Relaxed structures from a DFT study of CH3CHCH adsorbed on Co(0001)

They can include metastable forms and reference structures, such as a clean host or a free molecule. Learned potentials proposed many of the starting structures, and made any amorphous part.

A slab (C3Co64H5, net moment 103 μB), relaxed in rev-vdW-DF2 with the first 32 atoms held:
72
Lattice="9.913 0 0 -4.9565 8.5849 0 0 0 22.5" pbc="T T F"
Co 0 1.431 6
Co 2.478 1.431 6
Co 4.957 1.431 6
Co 7.435 1.431 6
Co -1.239 3.577 6
Co 1.239 3.577 6
Co 3.717 3.577 6
Co 6.196 3.577 6
Co -2.478 5.723 6
Co 0 5.723 6
Co 2.478 5.723 6
Co 4.957 5.723 6
Co -3.717 7.87 6
Co -1.239 7.87 6
Co 1.239 7.87 6
Co 3.717 7.87 6
Co 1.239 0.715 8.001
Co 3.717 0.715 8.001
Co 6.196 0.715 8.001
Co 8.674 0.715 8.001
Co 0 2.862 8.001
Co 2.478 2.862 8.001
Co 4.957 2.862 8.001
Co 7.435 2.862 8.001
Co -1.239 5.008 8.001
Co 1.239 5.008 8.001
Co 3.717 5.008 8.001
Co 6.196 5.008 8.001
Co -2.478 7.154 8.001
Co 0 7.154 8.001
Co 2.478 7.154 8.001
Co 4.957 7.154 8.001
Co 0.01 1.423 10.044
Co 2.478 1.424 10.041
Co 4.965 1.43 10.034
Co 7.44 1.431 10.04
Co -1.23 3.574 10.037
Co 1.247 3.574 10.038
Co 3.723 3.575 10.037
Co 6.202 3.575 10.037
Co -2.469 5.733 10.049
Co 0.011 5.72 10.036
Co 2.487 5.723 10.034
Co 4.967 5.729 10.035
Co -3.71 7.861 10.05
Co -1.238 7.861 10.037
Co 1.247 7.867 10.037
Co 3.727 7.871 10.034
Co 1.251 0.733 12.02
Co 3.748 0.725 11.961
Co 6.199 0.711 11.981
Co 8.649 0.723 11.971
Co 0.005 2.865 11.977
Co 2.485 2.863 11.975
Co 4.958 2.864 11.98
Co 7.441 2.863 11.98
Co -1.222 4.997 11.974
Co 1.251 5.005 11.977
Co 3.726 5.013 11.973
Co 6.201 4.984 11.959
Co 0.014 7.148 11.972
Co 4.922 7.147 12.043
Co 2.488 7.152 11.979
Co -2.431 7.135 12.062
C -3.783 7.822 13.378
H 1.165 0.333 13.768
C -2.918 7.001 14.142
H -3.221 5.96 14.315
H -1.662 8.58 14.933
H -1.042 6.934 15.211
C -1.955 7.545 15.165
H -2.416 7.527 16.168

A slab (C3Co64H5, net moment 103 μB), relaxed in rev-vdW-DF2 with the first 32 atoms held:
72
Lattice="9.913 0 0 -4.9565 8.5849 0 0 0 22.5" pbc="T T F"
Co 0 1.431 6
Co 2.478 1.431 6
Co 4.957 1.431 6
Co 7.435 1.431 6
Co -1.239 3.577 6
Co 1.239 3.577 6
Co 3.717 3.577 6
Co 6.196 3.577 6
Co -2.478 5.723 6
Co 0 5.723 6
Co 2.478 5.723 6
Co 4.957 5.723 6
Co -3.717 7.87 6
Co -1.239 7.87 6
Co 1.239 7.87 6
Co 3.717 7.87 6
Co 1.239 0.715 8.001
Co 3.717 0.715 8.001
Co 6.196 0.715 8.001
Co 8.674 0.715 8.001
Co 0 2.862 8.001
Co 2.478 2.862 8.001
Co 4.957 2.862 8.001
Co 7.435 2.862 8.001
Co -1.239 5.008 8.001
Co 1.239 5.008 8.001
Co 3.717 5.008 8.001
Co 6.196 5.008 8.001
Co -2.478 7.154 8.001
Co 0 7.154 8.001
Co 2.478 7.154 8.001
Co 4.957 7.154 8.001
Co 0.008 1.428 10.038
Co 2.484 1.429 10.037
Co 4.963 1.429 10.037
Co 7.444 1.428 10.037
Co -1.228 3.574 10.036
Co 1.248 3.577 10.034
Co 3.728 3.583 10.035
Co 6.205 3.587 10.049
Co -2.477 5.715 10.037
Co 0.008 5.721 10.037
Co 2.488 5.724 10.034
Co 4.964 5.715 10.049
Co -3.718 7.863 10.041
Co -1.231 7.869 10.034
Co 1.244 7.87 10.04
Co 3.728 7.862 10.044
Co 1.246 0.717 11.975
Co 3.719 0.717 11.98
Co 6.202 0.717 11.98
Co 8.679 0.719 11.977
Co 4.962 2.838 11.959
Co 0.012 2.859 11.977
Co 2.487 2.867 11.973
Co 7.452 2.851 11.974
Co -1.224 5.002 11.972
Co 1.25 5.006 11.979
Co 3.684 5.001 12.043
Co 0.004 7.15 11.981
Co -2.447 7.164 11.961
Co 2.454 7.161 11.971
Co 4.969 7.171 12.019
Co 6.243 4.989 12.062
C 4.892 5.675 13.378
H 4.884 6.772 13.768
C 5.76 4.855 14.14
H 5.457 3.814 14.314
H -2.898 6.435 14.928
H -2.275 4.788 15.205
C 6.724 5.399 15.161
H 6.267 5.38 16.166

A slab (C3Co64H5, net moment 103 μB), relaxed in rev-vdW-DF2 with the first 32 atoms held:
72
Lattice="9.913 0 0 -4.9565 8.5849 0 0 0 22.5" pbc="T T F"
Co 0 1.431 6
Co 2.478 1.431 6
Co 4.957 1.431 6
Co 7.435 1.431 6
Co -1.239 3.577 6
Co 1.239 3.577 6
Co 3.717 3.577 6
Co 6.196 3.577 6
Co -2.478 5.723 6
Co 0 5.723 6
Co 2.478 5.723 6
Co 4.957 5.723 6
Co -3.717 7.87 6
Co -1.239 7.87 6
Co 1.239 7.87 6
Co 3.717 7.87 6
Co 1.239 0.715 8.001
Co 3.717 0.715 8.001
Co 6.196 0.715 8.001
Co 8.674 0.715 8.001
Co 0 2.862 8.001
Co 2.478 2.862 8.001
Co 4.957 2.862 8.001
Co 7.435 2.862 8.001
Co -1.239 5.008 8.001
Co 1.239 5.008 8.001
Co 3.717 5.008 8.001
Co 6.196 5.008 8.001
Co -2.478 7.154 8.001
Co 0 7.154 8.001
Co 2.478 7.154 8.001
Co 4.957 7.154 8.001
Co 0.015 1.427 10.037
Co 2.479 1.432 10.049
Co 4.96 1.423 10.039
Co 7.443 1.426 10.038
Co -1.232 3.574 10.037
Co 3.716 3.57 10.039
Co 6.205 3.574 10.033
Co -2.47 5.718 10.038
Co 0.009 5.721 10.038
Co 2.487 5.722 10.037
Co 4.963 5.72 10.037
Co -3.706 7.868 10.034
Co -1.233 7.871 10.043
Co 1.247 7.867 10.038
Co 3.728 7.867 10.034
Co 1.259 3.568 10.05
Co 1.221 0.682 12.045
Co 3.743 0.71 12.016
Co 6.206 0.712 11.976
Co 8.687 0.713 11.975
Co -0.015 2.872 11.959
Co 4.986 2.876 11.961
Co 7.441 2.856 11.98
Co -1.23 5.007 11.98
Co 1.242 5.021 11.974
Co 3.724 5.014 11.971
Co 6.198 5.007 11.979
Co -2.48 7.122 11.97
Co 0.01 7.15 11.977
Co 2.488 7.157 11.976
Co 4.965 7.157 11.978
Co 2.491 2.905 12.065
C 2.408 1.396 13.376
H 3.348 0.824 13.759
C 2.154 2.558 14.145
H 1.107 2.832 14.328
H 4.162 2.819 14.92
C 3.125 3.1 15.162
H 3.071 4.197 15.213
H 2.881 2.71 16.166

A slab (C3Co64H5, net moment 103 μB), relaxed in rev-vdW-DF2 with the first 32 atoms held:
72
Lattice="9.913 0 0 -4.9565 8.5849 0 0 0 22.5" pbc="T T F"
Co 0 1.431 6
Co 2.478 1.431 6
Co 4.957 1.431 6
Co 7.435 1.431 6
Co -1.239 3.577 6
Co 1.239 3.577 6
Co 3.717 3.577 6
Co 6.196 3.577 6
Co -2.478 5.723 6
Co 0 5.723 6
Co 2.478 5.723 6
Co 4.957 5.723 6
Co -3.717 7.87 6
Co -1.239 7.87 6
Co 1.239 7.87 6
Co 3.717 7.87 6
Co 1.239 0.715 8.001
Co 3.717 0.715 8.001
Co 6.196 0.715 8.001
Co 8.674 0.715 8.001
Co 0 2.862 8.001
Co 2.478 2.862 8.001
Co 4.957 2.862 8.001
Co 7.435 2.862 8.001
Co -1.239 5.008 8.001
Co 1.239 5.008 8.001
Co 3.717 5.008 8.001
Co 6.196 5.008 8.001
Co -2.478 7.154 8.001
Co 0 7.154 8.001
Co 2.478 7.154 8.001
Co 4.957 7.154 8.001
Co 2.486 1.43 10.031
Co 4.963 1.427 10.035
Co 7.448 1.423 10.049
Co 1.25 3.572 10.019
Co 3.727 3.572 10.041
Co 6.208 3.567 10.042
Co -2.473 5.719 10.034
Co 0.011 5.717 10.032
Co 2.487 5.719 10.04
Co 4.963 5.716 10.039
Co -3.712 7.861 10.029
Co -1.232 7.865 10.037
Co 1.247 7.863 10.032
Co 3.726 7.875 10.04
Co -0.004 1.431 10.063
Co -1.229 3.57 10.051
Co 1.27 0.704 11.959
Co 3.721 0.712 11.977
Co 6.175 0.696 11.965
Co 0.003 2.878 12.048
Co 2.472 2.858 11.975
Co 4.956 2.856 11.978
Co 7.432 2.862 12.018
Co -1.228 5.037 11.97
Co 1.239 4.995 11.976
Co 3.719 5 11.982
Co 6.201 5.01 11.977
Co 2.48 7.142 11.972
Co 4.968 7.136 11.971
Co -2.473 7.151 11.975
Co 0.006 7.15 11.974
Co 8.675 0.669 12.066
C -1.158 2.169 13.407
H 7.8 2.717 13.778
C 9.006 1.007 14.171
H 0.139 0.716 14.334
H 7.003 0.749 14.956
C 8.04 0.461 15.188
H 3.132 7.947 15.229
H 8.292 0.839 16.194

A slab (C3Co64H5, net moment 102.9 μB), relaxed in rev-vdW-DF2 with the first 32 atoms held:
72
Lattice="9.913 0 0 -4.9565 8.5849 0 0 0 22.5" pbc="T T F"
Co 0 1.431 6
Co 2.478 1.431 6
Co 4.957 1.431 6
Co 7.435 1.431 6
Co -1.239 3.577 6
Co 1.239 3.577 6
Co 3.717 3.577 6
Co 6.196 3.577 6
Co -2.478 5.723 6
Co 0 5.723 6
Co 2.478 5.723 6
Co 4.957 5.723 6
Co -3.717 7.87 6
Co -1.239 7.87 6
Co 1.239 7.87 6
Co 3.717 7.87 6
Co 1.239 0.715 8.001
Co 3.717 0.715 8.001
Co 6.196 0.715 8.001
Co 8.674 0.715 8.001
Co 0 2.862 8.001
Co 2.478 2.862 8.001
Co 4.957 2.862 8.001
Co 7.435 2.862 8.001
Co -1.239 5.008 8.001
Co 1.239 5.008 8.001
Co 3.717 5.008 8.001
Co 6.196 5.008 8.001
Co -2.478 7.154 8.001
Co 0 7.154 8.001
Co 2.478 7.154 8.001
Co 4.957 7.154 8.001
Co 0.012 1.431 10.036
Co 2.486 1.421 10.047
Co 4.957 1.421 10.04
Co 7.443 1.428 10.039
Co -1.234 3.576 10.038
Co 1.249 3.57 10.041
Co 3.718 3.572 10.037
Co 6.204 3.577 10.033
Co -2.472 5.723 10.035
Co 0.01 5.721 10.034
Co 2.487 5.722 10.037
Co 4.962 5.723 10.036
Co -3.705 7.876 10.039
Co 1.251 7.869 10.036
Co 3.727 7.87 10.035
Co -1.232 7.881 10.054
Co 1.206 0.709 12.049
Co 6.21 0.711 11.977
Co 8.685 0.714 11.981
Co -0.024 2.869 11.97
Co 2.491 2.882 12.009
Co 4.988 2.871 11.96
Co 7.439 2.858 11.98
Co -1.23 5.005 11.971
Co 1.245 5.011 11.975
Co 3.725 5.01 11.974
Co 6.196 5.007 11.975
Co -2.477 7.131 11.969
Co 0.024 7.143 11.966
Co 2.491 7.152 11.977
Co 4.962 7.16 11.972
Co 3.768 0.698 12.076
C 2.415 1.406 13.366
H 2.385 2.531 13.71
C 3.333 0.666 14.157
H -2.641 7.318 14.188
H 4.06 1.259 14.731
C -1.905 7.907 14.773
H -0.99 7.309 14.895
H -2.353 8.045 15.776
